Relaxed structures from a DFT study of interstitial H in amorphous In-Ga-Sn oxide (In:Ga:Sn = 4:1:1)

They can include metastable forms and reference structures, such as a clean host or a free molecule. Learned potentials proposed many of the starting structures, and made any amorphous part.

A periodic cell (Ga10HIn40O95Sn10, charge +1), relaxed in r2SCAN:
156
Lattice="12.5766 0 0 0 12.5766 0 0 0 12.5766" pbc="T T T"
O 0.838 5.54 -0.001
O 3.446 4.097 0.164
Sn 1.142 0.48 0.625
O 0.915 2.718 0.7
In 10.209 5.456 0.826
O 8.74 7.258 0.804
O 10.868 10.039 0.757
O 10.44 3.369 1.113
Ga 4.573 7.56 1.095
O 11.729 0.737 1.243
O 7.361 4.629 1.233
Ga 0.799 7.145 1.197
O 6.292 8.335 1.227
O 3.008 0.745 1.253
O 8.326 1.613 1.264
O 5.378 1.927 1.282
O 11.519 6.989 1.265
In 2.221 9.879 1.263
In 5.304 4.034 1.442
Sn 1.871 4.353 1.498
O 5.407 11.377 1.485
In 10.142 8.449 1.857
Sn 7.68 12.302 1.922
O 2.276 6.264 2.028
O 1.088 11.461 2.029
O 5.134 6.111 2.137
O 3.859 8.924 2.231
In 11.384 11.378 2.214
In 7.396 6.549 2.285
In 11.894 2.535 2.444
O 0.895 8.607 2.376
Ga 5.984 9.83 2.361
O 7.831 10.322 2.35
In 8.6 3.273 2.578
In 4.54 0.491 2.686
O 3.402 3.773 2.719
O 9.356 5.242 2.824
O 0.298 4.401 2.923
O 9.47 12.218 2.916
O 8.788 7.933 3.387
O 6.547 0.306 3.493
O 0.909 1.591 3.491
O 10.882 9.588 3.537
In 3.614 6.329 3.692
O 6.879 3.2 3.828
O 10.18 2.33 3.902
O 3.468 11.824 4.089
In 1.327 12.084 4.082
O 5.795 9.654 4.169
In 8.81 9.932 4.246
O 11.824 12.035 4.159
In 0.057 8.596 4.275
O 7.029 6.355 4.389
Ga 3.498 3.376 4.521
In 3.725 9.709 4.49
In 9.468 6.329 4.592
O 11.596 6.703 4.576
Sn 10.128 0.367 4.697
O 4.245 1.719 4.756
Sn 0.338 5.221 4.826
O 4.573 4.84 4.874
O 1.857 6.513 4.894
O 1.623 9.973 4.881
O 4.184 7.723 5.144
Sn 6.577 4.611 5.245
In 6.506 1.485 5.262
O 1.867 3.812 5.32
In 0.544 2.242 5.415
In 6.19 7.965 5.618
O 8.696 4.451 5.718
O 9.266 11.42 5.705
O 11.594 3.893 5.765
O 7.964 8.968 5.835
O 8.649 1.419 5.887
Ga 9.843 2.967 5.947
O 1.476 0.402 6.075
O 11.333 1.301 6.145
In 3.679 0.13 6.212
O 0.173 8.448 6.396
O 6.192 3.159 6.586
O 9.55 6.859 6.562
O 3.45 10.616 6.689
O 5.74 0.183 6.788
In 2.535 6.262 6.926
O 6.453 5.78 7.015
Sn 1.628 9.647 7.043
O 0.411 5.687 7.125
In 11.437 7.205 7.265
O 0.106 10.903 7.369
O 3.514 4.541 7.543
In 8.629 12.422 7.509
Sn 12.526 0.372 7.568
O 2.844 8.158 7.581
In 8.545 5.46 7.725
O 6.089 8.611 7.744
O 0.686 2.421 7.759
In 8.317 8.978 7.816
O 9.89 3.175 7.968
In 11.943 4.031 8.024
Sn 5.515 4.296 8.174
O 10.429 8.822 8.232
O 10.652 12.282 8.201
O 3.198 0.704 8.268
In 4.435 9.752 8.329
Ga 11.151 10.473 8.391
In 2.761 2.756 8.455
O 7.625 1.112 8.847
O 10.515 5.78 8.781
O 8.311 10.803 8.823
In 5.447 0.698 8.898
O 8.145 7.226 9.008
O 4.841 2.679 9.078
O 7.5 4.24 9.132
Ga 8.536 2.657 9.24
O 0.554 0.143 9.414
O 2.097 9.954 9.376
H 10.84 5.282 9.577
O 5.04 5.599 9.631
In 6.1 7.378 9.594
O 4.628 11.418 9.627
O 4.508 8.58 10.008
In 2.44 11.976 10.017
O 12.335 4.55 10.074
O 2.029 6.745 10.152
O 11.411 10.574 10.169
O 2.423 3.66 10.286
In 9.757 7.255 10.383
O 11.799 7.52 10.738
Ga 11.762 12.378 10.722
Ga 0.419 6.125 10.831
Sn 2.744 8.578 10.867
O 11.673 1.709 11.036
In 3.502 5.347 10.992
In 8.6 10.94 10.959
O 8.563 2.633 11.12
In 0.695 2.931 11.123
O 5.221 0.739 11.217
O 2.139 1.099 11.368
O 9.533 5.418 11.418
O 9.216 8.953 11.412
O 6.78 9.791 11.362
O 9.989 12.393 11.427
In 7.512 4.79 11.491
O 6.83 6.804 11.469
In 11.977 9.431 11.727
O 5.867 3.57 11.835
In 5.308 11.194 11.838
O 0.486 11.606 11.93
O 3.302 10.311 12.019
In 6.876 1.707 12.159
In 3.85 2.006 12.225
O 3.711 7.183 12.156
Ga 7.564 8.323 12.268
In 10.073 1.681 12.4
O 1.243 8.552 12.356
O 7.418 12.186 12.451

A periodic cell (Ga10HIn40O95Sn10, charge +1), relaxed in HSE06:
156
Lattice="12.5766 0 0 0 12.5766 0 0 0 12.5766" pbc="T T T"
O 0.833 5.535 0.006
O 3.443 4.081 0.142
Sn 1.149 0.472 0.618
O 0.941 2.713 0.689
O 10.891 10.026 0.743
In 10.192 5.449 0.844
O 8.698 7.279 0.813
O 10.448 3.369 1.107
Ga 4.561 7.586 1.133
O 11.755 0.738 1.233
Ga 0.774 7.12 1.199
O 6.278 8.359 1.243
O 3.003 0.722 1.27
O 8.322 1.657 1.26
O 5.365 1.945 1.291
O 7.329 4.653 1.259
O 11.487 6.981 1.259
In 2.202 9.85 1.301
In 5.285 4.053 1.426
Sn 1.879 4.345 1.493
O 5.437 11.385 1.519
In 10.114 8.457 1.827
Sn 7.708 12.341 1.939
O 1.081 11.451 2.018
O 2.239 6.239 2.07
O 5.114 6.124 2.155
In 11.371 11.388 2.19
In 7.382 6.555 2.305
O 3.798 8.884 2.295
In 11.89 2.524 2.432
O 0.854 8.584 2.362
Ga 6.066 9.859 2.372
O 7.888 10.363 2.39
In 8.591 3.275 2.59
In 4.554 0.496 2.696
O 3.403 3.747 2.691
O 9.338 5.23 2.819
O 0.31 4.365 2.912
O 9.508 12.305 2.872
O 8.8 7.915 3.392
O 6.563 0.336 3.49
O 0.879 1.579 3.498
O 10.843 9.597 3.502
In 3.607 6.352 3.716
O 10.192 2.34 3.91
O 6.906 3.2 3.861
In 1.319 12.095 4.049
O 3.46 11.82 4.084
O 11.82 12.006 4.146
In 12.562 8.581 4.214
O 5.827 9.65 4.163
In 8.817 9.892 4.283
O 7.018 6.365 4.404
In 3.757 9.715 4.431
Ga 3.504 3.372 4.494
O 11.614 6.655 4.48
In 9.492 6.309 4.577
Sn 10.143 0.373 4.683
O 4.241 1.711 4.736
O 4.578 4.835 4.841
Sn 0.349 5.2 4.79
O 1.625 9.942 4.794
O 1.869 6.47 4.943
O 4.188 7.757 5.142
Sn 6.573 4.621 5.245
In 6.514 1.494 5.271
O 1.868 3.792 5.294
In 0.546 2.237 5.415
In 6.184 7.98 5.64
O 8.691 4.452 5.725
O 9.241 11.441 5.664
O 11.621 3.891 5.761
O 8.671 1.419 5.886
Ga 9.847 2.975 5.942
O 7.977 8.939 5.875
O 1.472 0.382 6.054
O 11.355 1.28 6.137
In 3.672 0.115 6.197
O 0.067 8.485 6.305
O 9.608 6.813 6.535
O 6.176 3.174 6.573
O 3.427 10.595 6.679
O 5.708 0.206 6.77
Sn 1.608 9.616 6.85
O 6.445 5.776 7.024
In 2.487 6.234 6.974
O 0.383 5.706 7.169
In 11.439 7.216 7.301
O 0.204 10.88 7.435
In 8.682 12.431 7.505
Sn 12.553 0.357 7.55
O 3.512 4.542 7.552
O 2.718 8.158 7.583
O 0.696 2.419 7.741
In 8.543 5.488 7.709
O 6.041 8.643 7.747
In 8.288 9.031 7.856
O 9.917 3.17 7.962
In 11.949 4.021 8.024
O 10.694 12.232 8.142
O 3.184 0.71 8.245
Sn 5.52 4.282 8.171
O 10.423 8.841 8.211
In 4.338 9.74 8.375
Ga 11.215 10.448 8.401
In 2.766 2.754 8.457
O 7.634 1.126 8.794
O 10.498 5.801 8.807
O 8.305 10.843 8.839
In 5.457 0.686 8.878
O 8.145 7.251 8.983
O 4.847 2.659 9.054
O 7.51 4.249 9.102
Ga 8.534 2.668 9.223
O 0.542 0.166 9.406
In 6.09 7.347 9.54
O 2.18 9.966 9.531
H 10.869 5.294 9.57
O 5.042 5.569 9.634
O 4.628 11.438 9.626
O 4.511 8.527 10.005
In 2.437 12.009 9.971
O 12.323 4.559 10.074
O 2.039 6.752 10.199
O 11.427 10.576 10.179
O 2.395 3.675 10.261
In 9.737 7.242 10.401
Ga 11.774 12.383 10.734
Ga 0.418 6.134 10.837
O 11.781 7.518 10.756
Sn 2.787 8.578 10.94
In 3.495 5.345 10.988
In 8.603 10.95 10.98
O 11.692 1.713 11.061
O 8.558 2.62 11.1
In 0.697 2.944 11.131
O 5.233 0.734 11.248
O 2.159 1.086 11.37
O 6.84 6.822 11.42
O 9.18 8.948 11.389
O 6.785 9.846 11.411
O 9.992 12.408 11.41
In 7.498 4.811 11.509
O 9.501 5.427 11.454
In 12.014 9.433 11.72
O 5.893 3.578 11.846
In 5.301 11.209 11.877
O 0.493 11.615 11.932
In 6.876 1.719 12.172
O 3.725 7.159 12.193
O 3.395 10.211 12.153
In 3.847 1.972 12.267
Ga 7.534 8.33 12.253
In 10.066 1.699 12.38
O 1.245 8.542 12.374
O 7.45 12.216 12.493

A periodic cell (Ga10HIn40O95Sn10, charge +1), relaxed in r2SCAN:
156
Lattice="12.5766 0 0 0 12.5766 0 0 0 12.5766" pbc="T T T"
O 0.551 5.495 0.133
H 9.051 6.665 0.066
O 3.415 4.135 0.201
Sn 1.147 0.449 0.626
O 0.922 2.694 0.702
O 10.827 10.044 0.737
O 8.669 7.364 0.756
In 10.848 5.272 0.936
O 10.521 3.269 1.133
Ga 4.573 7.568 1.083
O 6.285 8.355 1.171
O 11.743 0.698 1.255
O 3.002 0.781 1.259
O 8.339 1.649 1.261
O 5.357 1.956 1.268
O 7.336 4.652 1.27
Ga 0.833 7.241 1.265
In 2.272 9.93 1.259
In 5.281 4.052 1.447
O 11.557 7.116 1.402
Sn 1.827 4.344 1.522
O 5.332 11.376 1.462
In 10.104 8.491 1.869
Sn 7.697 12.331 1.913
O 2.269 6.269 1.981
O 5.128 6.132 2.139
O 1.115 11.476 2.052
O 3.86 8.919 2.21
In 11.401 11.353 2.216
In 7.368 6.563 2.256
Ga 5.95 9.843 2.323
O 7.799 10.345 2.329
O 0.961 8.683 2.442
In 11.924 2.435 2.518
In 8.645 3.331 2.554
In 4.53 0.496 2.678
O 3.373 3.828 2.746
O 9.49 5.274 2.727
O 0.21 4.427 2.905
O 9.469 12.195 2.929
O 8.731 7.955 3.337
O 6.54 0.311 3.469
O 0.96 1.627 3.576
O 10.872 9.591 3.554
In 3.603 6.309 3.679
O 6.936 3.206 3.824
O 10.189 2.316 3.893
O 5.738 9.638 4.119
O 3.47 11.832 4.108
In 1.336 12.108 4.123
O 11.84 12.063 4.133
In 8.792 9.985 4.227
In 0.067 8.619 4.308
O 7.047 6.348 4.36
Ga 3.506 3.376 4.534
In 9.445 6.324 4.529
In 3.695 9.699 4.502
Sn 10.143 0.376 4.703
O 11.563 6.72 4.671
O 4.261 1.724 4.753
O 1.833 6.532 4.837
O 4.601 4.834 4.863
Sn 0.319 5.222 4.87
O 1.619 10.002 4.929
O 4.172 7.7 5.145
In 6.522 1.484 5.246
Sn 6.606 4.609 5.238
O 1.878 3.839 5.311
In 0.552 2.282 5.514
In 6.186 7.971 5.579
O 8.747 4.478 5.708
O 9.335 11.426 5.723
O 11.583 3.886 5.777
O 7.804 9.199 5.808
O 8.656 1.42 5.89
Ga 9.863 2.963 5.99
O 1.482 0.428 6.124
In 3.69 0.124 6.222
O 11.336 1.293 6.163
O 9.361 7.061 6.443
O 0.17 8.456 6.416
O 6.24 3.152 6.574
O 3.453 10.611 6.721
O 5.751 0.188 6.78
In 2.537 6.258 6.886
O 6.474 5.773 6.994
O 0.441 5.671 7.06
In 11.352 7.185 7.119
Sn 1.624 9.64 7.096
O 0.106 10.918 7.39
O 3.522 4.532 7.522
In 8.642 12.424 7.512
Sn 12.519 0.393 7.612
O 2.845 8.138 7.596
In 8.599 5.504 7.693
O 6.096 8.56 7.727
In 8.349 8.932 7.736
O 0.64 2.475 7.83
O 9.881 3.14 7.981
Sn 5.544 4.292 8.147
In 11.86 4.156 8.162
O 10.442 8.813 8.216
O 3.207 0.71 8.28
In 4.475 9.729 8.323
O 10.657 12.296 8.252
In 2.765 2.768 8.446
Ga 11.143 10.469 8.387
O 10.561 5.84 8.584
O 8.328 10.771 8.768
In 5.46 0.7 8.889
O 7.637 1.106 8.878
O 4.871 2.68 9.038
O 8.163 7.213 9
O 7.526 4.28 9.137
Ga 8.52 2.678 9.237
O 0.571 0.118 9.445
O 2.076 9.918 9.392
In 6.12 7.333 9.541
O 5.021 5.598 9.575
O 4.639 11.414 9.615
O 4.53 8.555 10.002
In 2.472 11.948 9.995
O 12.451 4.496 10.152
O 2.038 6.677 10.241
In 9.911 7.197 10.208
O 11.367 10.549 10.179
O 2.566 3.512 10.383
Ga 11.748 12.346 10.723
O 11.862 7.535 10.8
Ga 0.408 6.091 10.881
Sn 2.768 8.545 10.869
In 8.639 10.895 10.891
O 11.67 1.666 11.05
In 3.571 5.306 10.992
O 8.574 2.705 11.139
In 0.736 2.834 11.095
O 5.2 0.78 11.2
O 9.171 8.867 11.282
O 6.77 9.866 11.309
O 2.125 1.018 11.39
O 9.964 12.373 11.426
In 7.584 4.787 11.546
O 6.816 6.777 11.451
In 12.021 9.453 11.746
O 5.863 3.629 11.837
O 9.56 5.671 11.778
In 5.304 11.249 11.836
O 3.303 10.322 11.984
O 0.442 11.553 11.964
O 3.736 7.161 12.145
Ga 7.494 8.37 12.14
In 6.852 1.741 12.167
In 3.81 2.045 12.191
In 10.065 1.643 12.399
O 1.282 8.549 12.402
O 7.393 12.227 12.46

A periodic cell (Ga10HIn40O95Sn10, charge +1), relaxed in HSE06:
156
Lattice="12.5766 0 0 0 12.5766 0 0 0 12.5766" pbc="T T T"
O 0.558 5.496 0.134
H 9.012 6.702 0.086
O 3.416 4.122 0.184
Sn 1.156 0.436 0.623
O 0.959 2.693 0.696
O 10.853 10.029 0.728
O 8.632 7.391 0.752
In 10.814 5.266 0.923
O 10.547 3.267 1.113
Ga 4.559 7.6 1.121
O 6.272 8.381 1.186
O 11.778 0.699 1.25
O 3 0.751 1.275
O 8.341 1.7 1.258
O 5.339 1.979 1.282
O 7.312 4.686 1.3
Ga 0.811 7.211 1.255
In 2.248 9.898 1.294
In 5.268 4.076 1.434
O 11.525 7.098 1.372
Sn 1.835 4.342 1.523
O 5.355 11.384 1.497
In 10.097 8.49 1.847
Sn 7.728 12.374 1.933
O 2.241 6.253 2.015
O 1.111 11.461 2.046
O 5.111 6.15 2.155
In 11.39 11.365 2.195
In 7.346 6.58 2.275
O 3.806 8.893 2.274
Ga 6.028 9.876 2.337
O 0.909 8.657 2.424
O 7.851 10.389 2.37
In 11.924 2.434 2.506
In 8.638 3.335 2.57
In 4.542 0.5 2.691
O 3.376 3.813 2.727
O 9.494 5.25 2.72
O 0.237 4.394 2.91
O 9.514 12.282 2.876
O 8.743 7.931 3.323
O 6.556 0.344 3.467
O 10.834 9.594 3.527
O 0.925 1.607 3.585
In 3.6 6.324 3.701
O 10.203 2.319 3.894
O 6.96 3.209 3.854
O 5.779 9.64 4.119
O 3.461 11.828 4.107
O 11.834 12.021 4.129
In 1.327 12.113 4.099
In 0.006 8.608 4.258
In 8.793 9.94 4.256
O 7.043 6.355 4.375
In 3.729 9.704 4.444
Ga 3.507 3.374 4.516
In 9.47 6.301 4.509
O 11.59 6.684 4.585
Sn 10.156 0.379 4.686
O 4.256 1.718 4.734
O 4.604 4.828 4.841
Sn 0.327 5.203 4.855
O 1.856 6.483 4.885
O 1.629 9.967 4.861
O 4.182 7.734 5.133
Sn 6.601 4.619 5.239
In 6.527 1.495 5.256
O 1.877 3.814 5.301
In 0.547 2.275 5.514
In 6.178 7.977 5.606
O 8.739 4.471 5.715
O 9.286 11.448 5.67
O 11.596 3.877 5.768
O 7.845 9.124 5.836
O 8.674 1.421 5.887
Ga 9.865 2.966 5.987
O 1.475 0.408 6.108
In 3.682 0.112 6.21
O 11.352 1.267 6.154
O 0.083 8.491 6.343
O 9.423 7.009 6.411
O 6.218 3.167 6.561
O 3.437 10.594 6.718
O 5.72 0.212 6.765
In 2.495 6.228 6.926
Sn 1.617 9.614 6.933
O 6.46 5.772 7.001
O 0.405 5.678 7.071
In 11.35 7.186 7.142
O 3.515 4.533 7.536
O 0.196 10.894 7.451
In 8.688 12.436 7.505
Sn 12.54 0.38 7.596
O 2.745 8.131 7.592
In 8.597 5.524 7.674
O 6.051 8.596 7.731
O 0.64 2.471 7.816
In 8.321 8.985 7.785
O 9.902 3.125 7.98
Sn 5.544 4.279 8.146
In 11.85 4.151 8.173
O 10.43 8.829 8.195
O 10.692 12.241 8.19
O 3.191 0.718 8.257
In 2.762 2.767 8.45
In 4.391 9.724 8.373
Ga 11.207 10.44 8.396
O 10.544 5.841 8.6
O 7.643 1.118 8.832
O 8.309 10.815 8.781
In 5.469 0.694 8.873
O 4.871 2.662 9.017
O 8.157 7.234 8.968
O 7.53 4.285 9.101
Ga 8.516 2.689 9.222
O 0.557 0.136 9.437
In 6.107 7.302 9.49
O 2.17 9.929 9.511
O 5.022 5.567 9.584
O 4.636 11.439 9.622
In 2.468 11.981 9.945
O 4.542 8.512 10.007
O 12.454 4.502 10.153
In 9.89 7.186 10.217
O 11.382 10.552 10.188
O 2.047 6.691 10.283
O 2.541 3.526 10.363
Ga 11.763 12.349 10.739
O 11.841 7.531 10.805
Ga 0.407 6.102 10.883
Sn 2.809 8.552 10.933
In 8.645 10.905 10.898
In 3.556 5.308 10.99
O 11.691 1.666 11.077
O 8.567 2.704 11.122
In 0.74 2.849 11.113
O 5.206 0.783 11.235
O 9.134 8.866 11.247
O 2.14 1.005 11.395
O 6.827 6.793 11.406
O 6.781 9.929 11.362
O 9.965 12.387 11.408
In 7.579 4.805 11.564
In 12.05 9.451 11.738
O 9.534 5.674 11.783
O 5.898 3.64 11.857
In 5.294 11.27 11.878
O 0.45 11.555 11.967
Ga 7.463 8.383 12.115
O 3.388 10.23 12.108
In 6.848 1.758 12.187
In 3.801 2.013 12.241
O 3.749 7.148 12.181
In 10.056 1.662 12.377
O 1.278 8.538 12.412
O 7.413 12.268 12.51

A periodic cell (Ga10HIn40O95Sn10, charge -1), relaxed in r2SCAN:
156
Lattice="12.5766 0 0 0 12.5766 0 0 0 12.5766" pbc="T T T"
O 0.82 5.572 0.044
O 3.434 4.154 0.224
Sn 1.111 0.504 0.651
O 0.928 2.733 0.724
In 10.228 5.465 0.803
O 8.729 7.287 0.804
O 10.815 10.062 0.763
Ga 4.547 7.568 1.096
O 10.439 3.377 1.155
O 7.319 4.634 1.223
Ga 0.797 7.177 1.204
O 6.269 8.342 1.193
In 2.204 9.917 1.227
O 11.709 0.74 1.341
O 2.977 0.814 1.277
O 5.348 1.929 1.314
O 11.509 7.016 1.293
O 8.341 1.583 1.372
In 5.283 4.033 1.5
Sn 1.87 4.397 1.512
O 5.316 11.36 1.473
In 10.117 8.463 1.871
O 2.293 6.32 2.03
Sn 7.704 12.296 1.971
O 5.125 6.132 2.141
O 1.104 11.487 2.065
O 3.818 8.935 2.21
In 11.403 11.366 2.247
In 7.366 6.579 2.257
Ga 5.96 9.835 2.321
O 7.803 10.318 2.341
O 0.868 8.658 2.363
In 11.901 2.579 2.494
In 8.569 3.321 2.584
In 4.513 0.485 2.682
O 3.411 3.841 2.762
O 9.332 5.303 2.755
O 0.317 4.469 2.881
O 9.454 12.122 3.035
O 8.747 7.995 3.394
O 6.52 0.283 3.504
O 0.906 1.645 3.546
O 10.892 9.59 3.543
In 3.627 6.345 3.701
O 6.786 3.241 3.76
O 10.139 2.304 3.873
O 5.738 9.702 4.123
O 3.453 11.851 4.112
In 1.325 12.15 4.117
In 8.842 10.015 4.247
O 11.839 12.03 4.19
In 0.08 8.624 4.283
O 6.95 6.421 4.358
Ga 3.541 3.399 4.549
In 9.45 6.372 4.54
In 3.684 9.725 4.464
O 11.577 6.757 4.611
Sn 10.161 0.381 4.769
O 4.252 1.73 4.766
Sn 0.363 5.274 4.797
O 4.578 4.887 4.929
O 1.857 6.591 4.864
O 1.614 10.012 4.898
O 4.186 7.761 5.136
Sn 6.594 4.649 5.228
In 6.521 1.486 5.254
O 1.933 3.88 5.328
O 11.66 3.88 5.436
O 8.679 4.512 5.428
In 0.586 2.328 5.482
In 6.199 8.055 5.55
Ga 9.884 3.089 5.756
O 7.856 9.206 5.828
O 9.352 11.434 5.792
O 8.661 1.446 5.885
O 1.507 0.466 6.115
In 3.686 0.136 6.234
O 11.381 1.325 6.164
O 0.172 8.475 6.402
O 6.225 3.151 6.536
O 9.386 6.983 6.487
O 3.452 10.612 6.707
O 5.731 0.183 6.783
In 2.53 6.225 6.911
O 0.42 5.657 7.014
O 6.572 5.699 7.064
In 11.364 7.22 7.148
Sn 1.629 9.649 7.071
O 0.149 10.958 7.399
Sn 12.539 0.436 7.613
O 9.949 3.586 7.553
O 3.556 4.555 7.604
O 2.835 8.133 7.575
In 8.642 12.453 7.561
In 8.702 5.382 7.726
O 6.097 8.555 7.716
O 0.656 2.516 7.811
In 8.364 8.915 7.768
O 10.453 8.89 8.129
Sn 5.627 4.234 8.187
In 11.861 4.2 8.155
O 10.673 12.32 8.236
O 3.185 0.693 8.31
In 4.458 9.707 8.313
Ga 11.159 10.515 8.376
In 2.776 2.771 8.462
O 10.656 5.946 8.656
O 8.336 10.764 8.805
In 5.454 0.653 8.916
O 7.566 1.044 8.94
O 4.871 2.636 9.028
O 8.174 7.179 8.999
O 7.597 4.117 9.183
H 10.093 2.108 9.429
O 2.098 9.932 9.375
O 0.555 0.172 9.465
Ga 8.606 2.51 9.476
In 6.142 7.327 9.548
O 4.646 11.373 9.623
O 5.129 5.529 9.651
O 4.526 8.523 9.984
In 2.455 11.954 10.026
O 12.521 4.495 10.122
O 2.072 6.693 10.162
O 11.419 10.57 10.17
In 9.866 7.089 10.291
O 2.608 3.5 10.413
O 11.846 7.502 10.806
Ga 11.762 12.356 10.772
Ga 0.447 6.104 10.852
Sn 2.759 8.548 10.856
In 8.645 10.883 10.928
In 3.581 5.316 11.002
In 0.757 2.873 11.133
O 5.175 0.715 11.244
O 11.758 1.631 11.257
O 9.265 8.857 11.306
O 2.133 1.031 11.405
O 8.418 2.64 11.381
O 9.497 5.367 11.449
O 6.826 9.79 11.368
O 9.966 12.387 11.443
In 7.461 4.74 11.493
O 6.806 6.774 11.465
In 11.925 9.4 11.742
In 5.327 11.183 11.845
O 5.75 3.561 11.858
O 3.308 10.304 11.981
O 0.452 11.57 12.006
O 3.72 7.173 12.146
In 3.819 2.074 12.175
Ga 7.608 8.281 12.199
In 6.793 1.672 12.268
O 1.25 8.565 12.35
In 10.045 1.668 12.466
O 7.401 12.175 12.511

A periodic cell (Ga10HIn40O95Sn10, charge -1), relaxed in HSE06:
156
Lattice="12.5766 0 0 0 12.5766 0 0 0 12.5766" pbc="T T T"
O 7.402 12.208 0.003
O 0.824 5.568 0.055
O 3.429 4.133 0.197
Sn 1.123 0.488 0.647
O 0.96 2.72 0.709
O 10.85 10.044 0.748
In 10.22 5.455 0.814
O 8.695 7.309 0.806
O 10.459 3.376 1.144
Ga 4.551 7.591 1.127
O 7.296 4.655 1.246
Ga 0.78 7.153 1.214
O 6.263 8.367 1.22
O 11.742 0.739 1.323
O 2.978 0.78 1.287
O 5.33 1.946 1.325
O 11.488 7 1.29
In 2.21 9.882 1.279
O 8.341 1.63 1.372
In 5.267 4.054 1.479
Sn 1.88 4.388 1.504
O 5.313 11.351 1.525
In 10.107 8.463 1.839
Sn 7.739 12.339 2.002
O 2.268 6.295 2.068
O 1.101 11.468 2.052
O 5.115 6.141 2.153
In 11.391 11.377 2.225
In 7.365 6.584 2.275
O 3.776 8.883 2.288
O 0.841 8.636 2.356
Ga 6.029 9.86 2.351
O 7.846 10.363 2.399
In 11.902 2.569 2.482
In 8.561 3.326 2.603
In 4.524 0.488 2.696
O 3.416 3.809 2.727
O 9.322 5.289 2.743
O 0.339 4.43 2.866
O 9.503 12.205 2.983
O 8.774 7.966 3.39
O 6.534 0.31 3.507
O 0.882 1.624 3.544
O 10.857 9.603 3.51
In 3.634 6.372 3.716
O 6.807 3.231 3.788
O 10.147 2.305 3.872
O 5.772 9.692 4.143
O 3.44 11.842 4.111
In 1.315 12.154 4.087
In 0.016 8.617 4.232
O 11.835 12 4.184
In 8.848 9.965 4.279
O 6.938 6.429 4.366
In 3.718 9.726 4.432
Ga 3.549 3.398 4.519
In 9.493 6.346 4.522
O 11.613 6.721 4.49
O 4.245 1.722 4.742
Sn 10.17 0.385 4.754
Sn 0.38 5.261 4.763
O 1.621 9.976 4.836
O 4.59 4.88 4.89
O 1.882 6.549 4.9
Sn 6.6 4.656 5.224
O 4.191 7.784 5.152
In 6.526 1.497 5.265
O 1.938 3.858 5.302
O 11.683 3.873 5.388
O 8.677 4.504 5.406
In 0.587 2.327 5.471
In 6.197 8.05 5.583
Ga 9.9 3.102 5.743
O 9.294 11.456 5.739
O 8.681 1.452 5.894
O 7.911 9.109 5.859
O 1.496 0.45 6.094
O 11.396 1.31 6.148
In 3.671 0.128 6.216
O 0.079 8.508 6.325
O 6.211 3.167 6.524
O 9.476 6.905 6.463
O 3.427 10.6 6.708
O 5.693 0.205 6.764
In 2.498 6.211 6.932
Sn 1.609 9.627 6.909
O 0.395 5.669 7.017
O 6.577 5.694 7.067
In 11.373 7.228 7.199
O 9.998 3.637 7.523
O 0.228 10.939 7.458
Sn 12.558 0.434 7.591
O 3.551 4.564 7.599
O 2.723 8.137 7.58
In 8.678 12.472 7.559
In 8.72 5.389 7.723
O 6.055 8.596 7.725
O 0.66 2.52 7.791
In 8.34 8.968 7.822
O 10.442 8.914 8.111
Sn 5.63 4.227 8.18
In 11.876 4.217 8.177
O 10.704 12.282 8.17
O 3.161 0.708 8.281
In 4.369 9.702 8.361
Ga 11.213 10.499 8.387
In 2.775 2.782 8.455
O 10.66 5.966 8.703
O 8.332 10.806 8.82
In 5.44 0.645 8.898
O 7.535 1.033 8.903
O 4.867 2.626 9
O 8.176 7.197 8.972
O 7.594 4.119 9.16
H 10.032 2.078 9.335
O 0.533 0.192 9.451
Ga 8.553 2.498 9.476
In 6.135 7.299 9.501
O 2.164 9.94 9.518
O 5.12 5.51 9.643
O 4.621 11.397 9.629
O 4.53 8.477 9.982
In 2.441 11.987 9.971
O 12.526 4.508 10.137
O 2.08 6.706 10.211
O 11.405 10.582 10.184
In 9.853 7.095 10.316
O 2.581 3.51 10.386
O 11.835 7.517 10.84
Ga 11.755 12.375 10.777
Ga 0.445 6.124 10.87
Sn 2.804 8.55 10.927
In 8.648 10.889 10.941
In 3.568 5.314 10.993
In 0.756 2.879 11.142
O 11.743 1.654 11.237
O 5.18 0.715 11.279
O 9.211 8.856 11.277
O 2.141 1.016 11.405
O 8.405 2.631 11.369
O 6.81 6.789 11.424
O 6.828 9.852 11.424
O 9.953 12.404 11.438
In 7.453 4.758 11.514
O 9.47 5.383 11.477
In 11.998 9.433 11.736
O 5.774 3.571 11.874
In 5.318 11.205 11.905
O 0.445 11.585 11.997
O 3.401 10.202 12.118
In 3.809 2.039 12.221
O 3.741 7.15 12.181
Ga 7.579 8.291 12.187
In 6.787 1.687 12.297
O 1.265 8.557 12.377
In 10.037 1.693 12.451
